Relaxed point defects in Cd2Sn3O8 (P4332)

Each is one defect in a periodic cell, named by the atoms that it adds and removes. Nearby atoms may have rearranged, and its site needn't be the most stable one. Unless it was free, the lattice is the bulk crystal's, which may come from another functional.

One interstitial Sn atom (Cd16O64Sn25, charge +2), loosely relaxed in r2SCAN:
105
Lattice="9.0691 9.0691 0 9.0691 0 -9.0691 0 9.0691 -9.0691" pbc="T T T"
Cd 11.264 11.347 -15.826
Cd 15.795 15.855 -15.834
O 14.451 14.478 -14.883
Sn 7.928 10.185 -14.737
Sn 14.706 12.491 -14.732
Sn 12.412 14.751 -14.691
O 12.565 12.601 -14.577
O 7.718 8.147 -14.481
O 9.922 10.307 -14.504
Cd 18.058 13.606 -13.601
Cd 13.569 9.053 -13.544
O 14.438 12.306 -12.698
O 12.288 14.496 -12.696
O 8.037 10.036 -12.605
O 12.187 10.406 -12.598
Sn 7.881 7.887 -12.491
Sn 10.195 10.148 -12.455
Sn 12.446 12.451 -12.43
O 9.915 8.157 -12.312
O 10.3 12.299 -12.311
O 8.017 5.892 -12.22
O 5.833 8.095 -12.196
Cd 6.779 11.336 -11.351
Cd 15.783 11.328 -11.361
Cd 11.274 6.834 -11.311
Cd 11.277 15.806 -11.345
O 10.012 10.421 -10.417
O 12.192 12.609 -10.434
O 8.082 3.612 -10.35
O 7.719 7.774 -10.324
O 8.106 12.681 -10.326
Sn 10.099 3.409 -10.166
Sn 7.84 5.616 -10.185
Sn 5.615 7.868 -10.213
Sn 14.637 7.93 -10.211
Cd 3.366 10.205 -10.211
Sn 10.155 12.411 -10.17
Sn 7.857 14.667 -10.184
O 10.003 5.505 -10.052
O 5.834 5.855 -10.018
O 12.652 7.791 -9.962
O 3.561 7.902 -9.999
O 5.642 9.997 -9.972
O 9.999 14.573 -10.027
O 14.913 9.957 -9.938
Cd 9.065 9.043 -9.069
Sn 18.068 9.05 -9.053
Cd 13.573 4.567 -9.047
Cd 13.531 13.554 -9.043
O 10.32 3.61 -8.182
O 8.123 5.793 -8.153
O 10.28 12.671 -8.171
O 10.387 7.69 -8.061
O 1.272 7.767 -8.144
O 5.45 8.08 -8.077
O 14.534 8.076 -8.071
O 8.114 14.923 -8.149
Sn 14.665 10.215 -7.96
Sn 10.118 5.656 -7.877
Sn 3.318 7.937 -7.882
Sn 12.377 7.948 -7.915
O 3.533 9.977 -7.916
Sn 5.667 10.216 -7.923
Sn 10.091 14.692 -7.892
O 3.16 5.845 -7.799
O 12.264 5.804 -7.775
O 12.637 9.945 -7.792
O 7.727 0.894 -7.718
O 5.484 3.141 -7.707
O 7.679 10.027 -7.714
O 5.439 12.2 -7.713
Cd 6.768 6.776 -6.786
Cd 11.296 11.326 -6.846
O 1.295 5.527 -5.899
O 10.37 5.495 -5.887
O 3.478 7.711 -5.866
O 12.552 7.683 -5.873
O 5.794 1.262 -5.842
O 5.367 5.42 -5.829
O 5.758 10.32 -5.819
Sn 5.659 3.425 -5.672
Sn 7.917 10.194 -5.715
Sn 3.334 5.704 -5.624
O 7.65 3.16 -5.516
O 3.482 3.541 -5.517
O 9.927 10.331 -5.489
O 7.637 12.225 -5.519
O 7.747 8.154 -5.431
Cd 13.587 9.036 -4.567
Cd 9.014 4.52 -4.513
O 5.358 3.212 -3.628
O 3.181 5.46 -3.621
O 8.056 10.053 -3.55
Sn 10.159 10.162 -3.484
O 3.131 1.313 -3.429
Sn 3.372 3.446 -3.41
Sn 7.902 7.892 -3.444
O 1.229 3.211 -3.23
O 9.936 8.188 -3.185
O 8.057 5.917 -3.138
O 5.888 8.086 -3.122
O 3.157 3.416 -1.357
O 1.005 1.309 -1.26
O 7.811 7.836 -1.194
O 5.873 5.901 -0.995

One interstitial Sn atom (Cd16O64Sn25, charge +3, atomic moments summing to 0.7 μB), loosely relaxed in r2SCAN:
105
Lattice="9.0691 9.0691 0 9.0691 0 -9.0691 0 9.0691 -9.0691" pbc="T T T"
Cd 11.272 11.356 -15.816
Cd 15.786 15.859 -15.827
O 14.45 14.479 -14.89
Sn 7.936 10.182 -14.74
Sn 14.707 12.494 -14.733
Sn 12.411 14.752 -14.693
O 12.569 12.605 -14.577
O 7.722 8.15 -14.485
O 9.926 10.304 -14.512
Cd 18.059 13.602 -13.593
Cd 13.573 9.055 -13.543
O 14.436 12.309 -12.701
O 12.291 14.498 -12.7
O 8.041 10.037 -12.61
O 12.188 10.408 -12.605
Sn 7.883 7.888 -12.491
Sn 10.197 10.148 -12.457
Sn 12.446 12.453 -12.432
O 9.915 8.159 -12.316
O 10.3 12.3 -12.314
O 8.021 5.893 -12.22
O 5.834 8.103 -12.197
Cd 6.788 11.334 -11.352
Cd 15.779 11.34 -11.369
Cd 11.264 6.833 -11.312
Cd 11.291 15.798 -11.346
O 10.009 10.423 -10.42
O 12.192 12.616 -10.436
O 8.08 3.61 -10.345
O 7.72 7.775 -10.325
O 8.108 12.688 -10.327
Sn 10.091 3.406 -10.156
Sn 7.836 5.618 -10.184
Sn 5.619 7.872 -10.213
Sn 14.632 7.935 -10.209
Cd 3.368 10.203 -10.202
Sn 10.158 12.411 -10.172
Sn 7.866 14.671 -10.181
O 10.001 5.497 -10.049
O 5.831 5.86 -10.015
O 12.652 7.779 -9.964
O 3.561 7.908 -9.994
O 5.643 10 -9.972
O 10.002 14.581 -10.022
O 14.92 9.96 -9.943
Cd 9.067 9.044 -9.071
Sn 18.059 9.031 -9.056
Cd 13.573 4.573 -9.046
Cd 13.528 13.559 -9.043
O 10.317 3.603 -8.178
O 8.121 5.789 -8.153
O 1.266 7.808 -8.166
O 10.278 12.675 -8.173
O 8.125 14.966 -8.152
O 10.386 7.687 -8.065
O 5.452 8.085 -8.075
O 14.538 8.084 -8.075
Sn 14.659 10.215 -7.971
Sn 10.115 5.655 -7.874
Sn 3.329 7.942 -7.879
Sn 12.374 7.947 -7.917
O 3.53 9.978 -7.913
Sn 5.672 10.22 -7.926
Sn 10.092 14.692 -7.892
O 12.262 5.803 -7.777
O 3.143 5.861 -7.806
O 12.634 9.944 -7.798
O 7.768 0.877 -7.746
O 5.488 3.137 -7.715
O 7.683 10.029 -7.713
O 5.44 12.203 -7.718
Cd 11.286 11.32 -6.855
Cd 6.767 6.773 -6.787
O 5.812 1.249 -5.868
O 1.289 5.531 -5.901
O 10.368 5.491 -5.887
O 3.478 7.707 -5.864
O 12.555 7.684 -5.877
O 5.357 5.411 -5.839
O 5.759 10.323 -5.822
Sn 5.656 3.417 -5.678
Sn 7.917 10.197 -5.716
Sn 3.327 5.699 -5.622
O 7.649 3.155 -5.521
O 3.476 3.531 -5.516
O 9.927 10.331 -5.484
O 7.638 12.226 -5.516
O 7.743 8.157 -5.43
Cd 13.594 9.036 -4.573
Cd 9.01 4.518 -4.512
O 5.351 3.185 -3.635
O 3.163 5.441 -3.62
O 8.057 10.05 -3.544
Sn 10.154 10.154 -3.483
O 3.121 1.297 -3.412
Sn 3.366 3.429 -3.408
Sn 7.904 7.897 -3.447
O 1.218 3.184 -3.205
O 9.936 8.19 -3.159
O 8.065 5.928 -3.128
O 5.894 8.085 -3.114
O 3.147 3.4 -1.352
O 0.964 1.279 -1.206
O 7.83 7.863 -1.186
O 5.887 5.914 -0.984

O in place of one Cd atom (Cd15O65Sn24, charge +2), loosely relaxed in r2SCAN:
104
Lattice="9.0691 9.0691 0 9.0691 0 -9.0691 0 9.0691 -9.0691" pbc="T T T"
O 9.651 8.662 -16.996
Cd 11.368 11.338 -15.87
Cd 15.822 15.876 -15.838
O 14.525 14.491 -14.845
Sn 7.994 10.222 -14.703
Sn 14.783 12.497 -14.708
Sn 12.475 14.756 -14.675
O 12.637 12.61 -14.563
O 7.791 8.194 -14.518
O 9.977 10.376 -14.508
Cd 9.089 13.582 -13.605
Cd 9.037 4.47 -13.504
O 14.516 12.301 -12.667
O 12.321 14.502 -12.679
O 8.098 10.06 -12.611
O 12.258 10.408 -12.613
Sn 7.952 7.895 -12.506
Sn 10.275 10.137 -12.469
O 9.998 8.143 -12.373
Sn 12.524 12.457 -12.425
O 10.365 12.291 -12.316
O 8.067 5.907 -12.243
O 5.909 8.119 -12.246
Cd 11.335 6.785 -11.323
Cd 15.905 11.317 -11.325
Cd 6.807 11.371 -11.333
Cd 11.327 15.84 -11.298
O 8.184 3.626 -10.366
O 7.801 7.779 -10.36
O 10.06 10.383 -10.441
O 12.243 12.611 -10.425
Sn 5.67 7.96 -10.255
O 8.177 12.711 -10.31
Sn 10.228 3.337 -10.161
Sn 7.91 5.618 -10.197
Sn 14.736 7.888 -10.238
Sn 10.209 12.368 -10.199
Sn 7.935 14.717 -10.178
O 10.064 5.486 -10.054
O 5.908 5.917 -10.037
O 12.743 7.722 -9.973
O 14.852 9.961 -10.009
O 3.645 7.793 -9.93
O 5.849 9.993 -9.949
O 10.08 14.555 -9.937
Cd 4.492 4.611 -9.093
Cd 4.532 13.57 -9.062
Cd 9.09 9.045 -9.043
O 8.83 0.226 -8.645
O 10.37 3.593 -8.17
O 8.182 5.767 -8.156
O 10.348 12.482 -8.174
O 10.441 7.661 -8.089
O 5.597 8.087 -8.076
O 14.614 8.129 -8.086
Sn 14.557 10.242 -8.073
O 8.209 14.948 -8.099
Sn 5.743 10.267 -7.955
O 7.945 1.044 -7.857
Sn 10.179 5.624 -7.898
Sn 12.431 7.894 -7.945
Sn 3.551 7.982 -7.909
O 5.477 3.156 -7.798
O 12.333 5.78 -7.764
O 3.018 5.964 -7.848
O 12.587 9.908 -7.834
O 3.669 9.956 -7.767
Sn 10.09 14.423 -7.835
O 7.761 10.04 -7.657
O 5.544 12.24 -7.687
Cd 6.897 6.795 -6.78
Cd 11.321 11.213 -6.7
O 5.913 1.245 -6.014
O 5.368 5.435 -5.999
O 1.315 5.476 -5.873
O 10.435 5.496 -5.901
O 3.473 7.712 -5.892
O 12.665 7.677 -5.906
Sn 5.692 3.449 -5.759
O 5.833 10.339 -5.808
O 7.693 3.185 -5.607
O 3.546 3.558 -5.566
Sn 3.357 5.707 -5.617
Sn 7.976 10.174 -5.65
O 7.711 12.225 -5.508
O 7.781 8.137 -5.379
O 9.959 10.292 -5.378
Cd 13.648 9.072 -4.587
Cd 4.579 9.059 -4.502
O 5.448 3.185 -3.727
O 3.191 1.334 -3.602
O 3.273 5.427 -3.642
O 8.109 10.02 -3.506
Sn 3.455 3.37 -3.386
Sn 7.974 7.884 -3.387
O 10.022 8.122 -3.265
Sn 10.264 10.112 -3.342
O 1.319 3.209 -3.243
O 8.143 5.877 -3.15
O 5.902 8.009 -3.166
O 3.216 3.527 -1.393
O 1.098 1.336 -1.303
O 7.782 7.753 -1.268
O 5.941 5.849 -0.923

O in place of one Cd atom (Cd15O65Sn24, charge -2), loosely relaxed in r2SCAN:
104
Lattice="9.0691 9.0691 0 9.0691 0 -9.0691 0 9.0691 -9.0691" pbc="T T T"
Cd 11.286 11.301 -15.904
Cd 15.924 15.889 -15.916
O 14.516 14.521 -14.877
Sn 7.971 10.202 -14.817
Sn 14.739 12.52 -14.721
Sn 12.461 14.791 -14.67
O 12.592 12.637 -14.572
O 7.741 8.157 -14.463
O 9.956 10.365 -14.486
Cd 4.638 8.998 -13.617
Cd 13.555 9.075 -13.596
O 14.495 12.315 -12.665
O 12.283 14.559 -12.669
O 8.079 10.047 -12.614
O 12.21 10.455 -12.609
Sn 7.952 7.91 -12.483
Sn 10.217 10.197 -12.456
Sn 12.494 12.506 -12.42
O 9.994 8.194 -12.294
O 10.343 12.337 -12.307
O 8.134 5.916 -12.228
O 5.909 8.037 -12.186
Cd 11.346 6.811 -11.309
Cd 6.792 11.332 -11.333
Cd 15.912 11.279 -11.307
Cd 11.208 16.032 -11.275
O 8.144 3.66 -10.354
O 10.032 10.465 -10.409
O 12.235 12.616 -10.428
O 8.134 12.71 -10.354
O 7.802 7.794 -10.328
Sn 7.937 5.646 -10.185
Sn 5.644 7.907 -10.192
Sn 14.748 7.953 -10.218
Sn 10.181 12.468 -10.167
Sn 7.878 14.72 -10.2
Sn 10.173 3.311 -10.085
O 10.023 14.583 -10.069
O 10.068 5.503 -10.034
O 5.949 5.872 -10.008
O 12.734 7.787 -9.979
O 5.794 9.965 -9.955
O 14.801 10.008 -9.972
O 3.678 7.649 -9.947
Cd 13.564 4.529 -9.074
Cd 13.585 13.613 -9.062
Cd 9.058 9.104 -9.034
O 10.353 12.696 -8.175
O 10.38 3.704 -8.111
O 8.195 5.867 -8.137
O 1.338 7.651 -8.055
O 10.47 7.753 -8.105
O 5.487 8.086 -8.061
O 14.595 8.089 -8.079
O 8.135 14.757 -8.143
Sn 5.62 10.227 -7.955
Sn 14.786 10.26 -7.964
Sn 10.191 5.719 -7.886
Sn 3.28 7.949 -7.933
Sn 12.475 7.984 -7.938
Sn 10.139 14.748 -7.886
O 12.329 5.844 -7.768
O 3.603 9.937 -7.759
O 12.725 9.972 -7.779
O 7.688 1.024 -7.691
O 5.481 3.189 -7.672
O 3.263 5.771 -7.729
O 7.665 10.065 -7.689
O 5.466 12.225 -7.699
Cd 6.742 6.761 -6.8
Cd 11.373 11.349 -6.82
O 1.32 5.456 -5.878
O 10.421 5.577 -5.89
O 3.528 7.676 -5.864
O 12.615 7.709 -5.888
O 5.805 1.309 -5.775
O 5.776 10.374 -5.804
O 5.431 5.426 -5.728
Sn 7.911 10.197 -5.688
Sn 5.684 3.423 -5.619
Sn 3.366 5.681 -5.611
O 9.913 10.348 -5.552
O 7.681 3.187 -5.456
O 3.535 3.56 -5.5
O 7.663 12.242 -5.474
O 7.657 8.169 -5.432
Cd 0.023 4.463 -4.463
Cd 9.08 4.559 -4.539
O 3.178 1.34 -3.838
O 5.381 3.251 -3.568
O 3.142 5.382 -3.615
O 9.946 8.001 -3.611
Sn 10.285 10.01 -3.556
O 8.134 10.015 -3.542
Sn 3.378 3.333 -3.359
Sn 7.889 7.855 -3.439
O 1.236 3.082 -3.167
O 7.992 5.847 -3.209
O 5.841 8.111 -3.163
O 1.751 0.713 -1.602
O 3.147 3.48 -1.354
O 7.76 7.736 -1.346
O 5.872 5.878 -0.958
O 0.724 1.353 -0.738

O in place of one Cd atom (Cd15O65Sn24, charge +1, atomic moments summing to 0.9 μB), loosely relaxed in r2SCAN:
104
Lattice="9.0691 9.0691 0 9.0691 0 -9.0691 0 9.0691 -9.0691" pbc="T T T"
O 8.921 9.193 -17.554
O 9.749 8.583 -16.77
Cd 11.329 11.344 -15.866
Cd 15.849 15.877 -15.829
O 14.532 14.486 -14.843
Sn 7.995 10.214 -14.676
Sn 14.782 12.489 -14.705
Sn 12.483 14.754 -14.684
O 12.638 12.603 -14.56
O 7.771 8.186 -14.466
O 9.978 10.39 -14.464
Cd 9.107 13.571 -13.619
Cd 18.084 13.565 -13.513
O 14.525 12.293 -12.661
O 12.322 14.503 -12.684
O 8.094 10.065 -12.574
O 12.264 10.409 -12.595
Sn 7.943 7.906 -12.47
Sn 10.28 10.137 -12.442
Sn 12.534 12.458 -12.414
O 9.991 8.147 -12.331
O 10.376 12.296 -12.298
O 8.043 5.915 -12.231
O 5.89 8.112 -12.224
Cd 11.351 6.77 -11.316
Cd 15.931 11.289 -11.32
Cd 6.774 11.392 -11.335
Cd 11.3 15.851 -11.322
O 8.176 3.638 -10.381
O 10.077 10.39 -10.416
O 12.25 12.623 -10.417
O 7.783 7.785 -10.336
Sn 14.759 7.877 -10.258
O 8.182 12.71 -10.324
Sn 10.226 3.305 -10.189
Sn 7.904 5.619 -10.19
Sn 5.646 7.956 -10.239
Sn 10.213 12.378 -10.187
Sn 7.922 14.718 -10.208
O 10.057 5.488 -10.06
O 5.898 5.917 -10.012
O 12.762 7.728 -9.983
O 14.882 9.944 -9.996
O 5.828 9.996 -9.951
O 3.614 7.804 -9.946
O 10.075 14.56 -9.943
Cd 4.493 4.595 -9.054
Cd 4.531 13.561 -9.072
Cd 9.093 9.042 -9.035
O 10.384 3.6 -8.196
O 8.194 5.781 -8.152
O 10.363 12.493 -8.167
O 10.467 7.669 -8.096
O 5.545 8.091 -8.076
O 14.631 8.095 -8.089
O 8.174 14.903 -8.117
Sn 12.462 7.902 -7.955
Sn 14.653 10.208 -8.046
Sn 5.72 10.263 -7.955
Sn 10.195 5.629 -7.918
O 2.999 5.981 -7.86
Sn 3.48 8.016 -7.931
O 5.527 3.133 -7.8
O 12.348 5.784 -7.773
O 12.656 9.908 -7.825
O 3.642 9.986 -7.782
Sn 10.068 14.441 -7.843
O 7.93 0.958 -7.709
O 7.74 10.03 -7.668
O 5.534 12.237 -7.686
Cd 6.879 6.81 -6.8
Cd 11.353 11.192 -6.711
O 5.9 1.257 -5.966
O 5.357 5.442 -6.04
O 1.296 5.511 -5.884
O 10.449 5.486 -5.92
O 3.441 7.731 -5.917
O 12.67 7.674 -5.91
Sn 5.694 3.458 -5.761
O 5.822 10.335 -5.815
Sn 7.972 10.172 -5.662
O 7.689 3.182 -5.578
O 3.543 3.583 -5.599
Sn 3.346 5.724 -5.647
O 7.707 12.226 -5.52
O 7.784 8.132 -5.4
O 9.957 10.298 -5.406
Cd 13.644 9.066 -4.581
Cd 4.562 9.053 -4.511
O 3.195 1.366 -3.66
O 5.434 3.229 -3.73
O 3.286 5.463 -3.673
O 8.099 10.013 -3.544
Sn 3.435 3.402 -3.416
Sn 7.974 7.874 -3.402
Sn 10.271 10.13 -3.362
O 1.322 3.258 -3.295
O 10.026 8.126 -3.326
O 8.151 5.86 -3.187
O 5.895 8.015 -3.192
O 1.064 1.342 -1.381
O 3.211 3.568 -1.425
O 7.783 7.723 -1.314
O 5.926 5.828 -0.959

O in place of one Cd atom (Cd15O65Sn24, charge -1, atomic moments summing to 0.8 μB), loosely relaxed in r2SCAN:
104
Lattice="9.0691 9.0691 0 9.0691 0 -9.0691 0 9.0691 -9.0691" pbc="T T T"
Cd 11.28 11.307 -15.913
Cd 15.934 15.904 -15.934
O 14.52 14.519 -14.915
Sn 7.974 10.182 -14.824
Sn 14.744 12.521 -14.744
Sn 12.474 14.794 -14.686
O 12.596 12.635 -14.591
O 7.751 8.145 -14.469
O 9.957 10.361 -14.498
Cd 4.604 9.019 -13.606
Cd 13.554 9.073 -13.614
O 14.494 12.324 -12.691
O 12.322 14.54 -12.691
O 8.078 10.036 -12.624
O 12.213 10.441 -12.614
Sn 7.937 7.899 -12.486
Sn 10.216 10.189 -12.469
Sn 12.495 12.487 -12.441
O 9.98 8.187 -12.304
O 10.348 12.332 -12.328
O 8.117 5.9 -12.217
O 5.892 8.036 -12.194
Cd 11.368 6.847 -11.334
Cd 6.816 11.313 -11.32
Cd 15.879 11.309 -11.336
Cd 11.267 15.923 -11.311
O 10.026 10.466 -10.426
O 12.231 12.623 -10.449
O 8.139 12.728 -10.386
O 8.177 3.64 -10.342
O 7.778 7.785 -10.333
Sn 7.906 5.65 -10.174
Sn 5.617 7.906 -10.202
Sn 14.753 7.966 -10.241
Sn 10.179 12.469 -10.191
Sn 7.887 14.737 -10.221
Sn 10.202 3.459 -10.101
O 10.028 14.586 -10.073
O 10.054 5.565 -10.038
O 5.917 5.862 -10.024
O 3.634 7.727 -9.958
O 12.741 7.8 -9.988
O 5.776 9.961 -9.963
O 14.823 10.02 -9.98
Cd 13.608 4.565 -9.054
Cd 9.053 9.099 -9.062
Cd 13.576 13.588 -9.061
O 10.332 12.7 -8.199
O 8.13 14.757 -8.165
O 10.37 3.732 -8.119
O 8.174 5.869 -8.131
O 10.466 7.776 -8.09
O 5.477 8.069 -8.068
O 14.596 8.092 -8.098
O 1.326 7.655 -8.017
Sn 5.617 10.215 -7.966
Sn 14.793 10.257 -7.972
Sn 10.17 5.755 -7.861
Sn 3.278 7.934 -7.915
Sn 12.476 7.989 -7.945
Sn 10.132 14.746 -7.89
O 12.316 5.854 -7.778
O 12.736 9.975 -7.79
O 7.696 1.017 -7.703
O 5.481 3.178 -7.672
O 3.26 5.754 -7.735
O 3.601 9.925 -7.744
O 7.664 10.059 -7.712
O 5.471 12.214 -7.714
Cd 11.383 11.371 -6.886
Cd 6.722 6.769 -6.77
O 1.324 5.409 -5.888
O 10.425 5.59 -5.876
O 3.537 7.646 -5.854
O 12.608 7.718 -5.889
O 5.799 1.29 -5.777
O 5.788 10.367 -5.815
O 5.417 5.397 -5.726
Sn 7.914 10.203 -5.719
Sn 5.693 3.401 -5.623
Sn 3.36 5.652 -5.617
O 9.929 10.384 -5.577
O 7.687 3.168 -5.48
O 3.53 3.501 -5.466
O 7.668 12.241 -5.485
O 7.718 8.174 -5.436
Cd 9.07 4.535 -4.555
Cd 0.008 4.471 -4.464
O 3.166 1.292 -3.576
O 5.402 3.221 -3.569
O 3.119 5.361 -3.616
Sn 10.261 10.052 -3.603
O 9.99 8.069 -3.522
O 8.148 10.043 -3.548
Sn 7.909 7.873 -3.44
Sn 3.416 3.336 -3.336
O 8.046 5.876 -3.223
O 5.861 8.128 -3.185
O 1.226 3.049 -3.11
O 1.269 0.514 -1.425
O 7.767 7.759 -1.352
O 3.162 3.503 -1.337
O 5.878 5.892 -1.004
O 1.08 1.41 -0.459

O in place of one Sn atom (Cd16O65Sn23, charge -2), loosely relaxed in r2SCAN:
104
Lattice="9.0691 9.0691 0 9.0691 0 -9.0691 0 9.0691 -9.0691" pbc="T T T"
Cd 11.301 11.334 -15.856
Cd 15.809 15.828 -15.896
Sn 8.004 10.151 -14.833
O 14.507 14.462 -14.836
Sn 14.695 12.456 -14.664
Sn 12.47 14.752 -14.724
O 7.785 8.084 -14.554
O 12.573 12.603 -14.562
O 9.988 10.25 -14.525
Cd 4.588 9.052 -13.595
Cd 13.445 9.114 -13.573
O 7.966 9.993 -12.777
O 12.307 14.527 -12.716
O 14.364 12.296 -12.628
Sn 7.94 7.887 -12.545
O 10.338 12.307 -12.537
Sn 10.117 10.26 -12.391
O 12.161 10.402 -12.41
Sn 12.339 12.478 -12.409
O 8.132 5.888 -12.286
O 9.969 8.201 -12.344
O 5.888 8.002 -12.239
Cd 11.372 6.855 -11.378
Cd 15.869 11.393 -11.371
Cd 11.292 15.817 -11.314
Cd 7.162 11.255 -11.189
O 9.359 10.539 -10.57
O 8.205 3.653 -10.39
O 7.789 7.758 -10.376
Sn 14.665 8.084 -10.278
O 12.325 12.806 -10.333
Sn 10.26 3.381 -10.198
Sn 7.955 5.651 -10.231
Sn 5.646 7.921 -10.237
Sn 7.808 14.687 -10.181
O 10.101 5.53 -10.083
O 5.95 5.869 -10.078
O 9.872 14.752 -10.077
O 3.646 7.76 -9.98
O 12.652 7.951 -10.012
O 14.859 10.098 -9.955
O 5.808 9.943 -9.95
O 7.076 12.89 -9.919
O 11.06 12.204 -9.712
Cd 4.876 13.462 -9.242
Cd 9.137 9.098 -9.094
Cd 9.096 18.117 -9.113
Cd 4.675 4.609 -8.925
O 10.92 12.722 -8.394
O 10.363 3.616 -8.202
O 8.219 5.822 -8.181
O 10.459 7.723 -8.081
O 5.52 8.054 -8.065
O 14.589 8.132 -8.099
Sn 10.178 14.766 -8.078
O 8.166 14.874 -8.105
O 1.382 7.749 -8.044
Sn 12.466 7.945 -7.951
Sn 5.675 10.215 -7.954
Sn 10.226 5.665 -7.939
Sn 3.377 7.979 -7.924
Sn 14.74 10.242 -7.95
O 12.369 5.805 -7.825
O 3.282 5.88 -7.812
O 3.621 9.955 -7.758
O 12.696 9.951 -7.771
O 7.729 0.975 -7.749
O 5.561 3.154 -7.663
O 7.705 10.006 -7.653
O 5.4 12.166 -7.599
Cd 6.851 6.797 -6.796
Cd 11.38 11.29 -6.749
O 1.387 5.268 -6.104
O 5.461 5.406 -5.854
O 10.43 5.537 -5.941
O 3.515 7.664 -5.866
O 12.657 7.682 -5.899
O 5.846 1.255 -5.839
O 5.791 10.3 -5.765
Sn 3.399 5.655 -5.688
Sn 7.926 10.186 -5.665
O 7.755 3.163 -5.585
Sn 5.763 3.408 -5.614
O 3.604 3.524 -5.517
O 9.929 10.4 -5.455
O 7.821 8.138 -5.404
O 7.629 12.225 -5.429
Cd 9.1 13.591 -4.584
Cd 9.054 4.58 -4.534
O 3.212 5.431 -3.691
O 3.166 1.338 -3.607
O 5.49 3.169 -3.604
O 8.102 10.065 -3.532
Sn 3.502 3.378 -3.373
Sn 7.923 7.906 -3.404
Sn 10.245 10.17 -3.411
O 1.325 3.246 -3.27
O 9.984 8.178 -3.271
O 7.99 5.902 -3.187
O 5.873 8.221 -3.2
O 1.035 1.381 -1.365
O 3.232 3.563 -1.389
O 7.756 7.858 -1.309
O 5.815 6.129 -1.008

O in place of one Sn atom (Cd16O65Sn23, charge -4), loosely relaxed in r2SCAN:
104
Lattice="9.0691 9.0691 0 9.0691 0 -9.0691 0 9.0691 -9.0691" pbc="T T T"
Cd 11.344 11.355 -15.924
Cd 15.866 15.856 -15.859
Sn 14.748 12.506 -14.859
O 14.488 14.504 -14.93
Sn 7.932 10.26 -14.748
O 12.596 12.644 -14.662
Sn 12.437 14.736 -14.68
O 9.921 10.397 -14.618
O 7.606 8.241 -14.522
Cd 9.223 13.471 -13.485
O 9.943 8.044 -12.889
O 12.319 10.346 -12.905
O 14.528 12.308 -12.907
O 12.291 14.442 -12.679
Sn 7.933 7.916 -12.555
O 8.116 10.062 -12.624
Sn 10.331 10.087 -12.574
O 10.491 12.143 -12.352
Sn 12.533 12.356 -12.404
O 8.006 5.901 -12.293
O 5.853 8.095 -12.276
Cd 6.77 11.371 -11.429
Cd 11.134 7.217 -11.252
Cd 11.273 15.803 -11.317
Cd 15.576 11.51 -11.232
O 10.55 9.452 -10.715
O 13.289 12.167 -10.594
O 8.102 3.701 -10.363
O 7.79 7.821 -10.43
Sn 5.653 7.942 -10.276
Sn 10.14 3.447 -10.175
Sn 7.889 5.713 -10.218
Sn 14.797 7.86 -10.195
Sn 8.001 14.514 -10.199
O 10.027 5.594 -10.074
O 7.824 12.583 -10.134
O 5.895 5.923 -10.001
O 3.64 7.788 -10.034
O 5.773 9.981 -10.033
O 10.062 14.636 -9.983
O 12.816 7.626 -9.939
O 15.046 9.879 -9.918
Cd 18.082 9.072 -9.069
Cd 9.369 9.898 -9.077
Cd 13.458 13.596 -9.1
O 10.558 11.805 -8.665
O 10.321 3.698 -8.185
O 8.156 5.832 -8.153
O 8.149 14.984 -8.158
O 1.377 7.776 -8.086
O 10.457 7.794 -8.093
O 5.507 8.101 -8.123
O 14.61 8.078 -8.051
Sn 3.364 7.99 -7.994
Sn 5.694 10.238 -8.045
Sn 14.743 10.25 -7.965
Sn 10.135 14.755 -7.956
Sn 10.151 5.766 -7.902
Sn 12.458 7.937 -7.934
O 3.627 9.987 -7.866
O 3.217 5.821 -7.797
O 12.306 5.801 -7.769
O 5.467 12.226 -7.8
O 7.711 1.062 -7.68
O 5.492 3.187 -7.694
O 12.751 9.913 -7.733
O 7.723 9.987 -7.705
O 9.921 12.73 -7.647
Cd 6.789 6.835 -6.827
Cd 11.404 11.249 -6.69
O 3.588 7.738 -5.959
O 10.383 5.556 -5.894
O 1.297 5.7 -5.919
O 12.613 7.669 -5.861
O 5.822 10.337 -5.916
O 5.781 1.349 -5.795
O 5.394 5.494 -5.809
Sn 5.661 3.499 -5.67
Sn 7.935 10.209 -5.692
Sn 3.32 5.781 -5.611
O 7.688 12.256 -5.606
O 3.488 3.643 -5.519
O 7.656 3.237 -5.448
O 7.74 8.158 -5.39
O 9.925 10.319 -5.41
Cd 4.687 8.986 -4.569
Cd 9.033 13.658 -4.625
Cd 13.554 9.11 -4.533
O 3.09 1.439 -3.596
O 5.335 3.307 -3.645
O 3.134 5.553 -3.61
O 8.024 10.074 -3.523
Sn 3.348 3.506 -3.377
Sn 7.968 7.874 -3.397
Sn 10.16 10.223 -3.365
O 1.208 3.306 -3.26
O 8.181 5.867 -3.185
O 10.002 8.216 -3.233
O 5.924 7.994 -3.139
O 3.124 3.572 -1.378
O 0.952 1.436 -1.323
O 7.847 7.733 -1.296
O 5.989 5.857 -0.998
Cd 4.538 4.596 -0.078
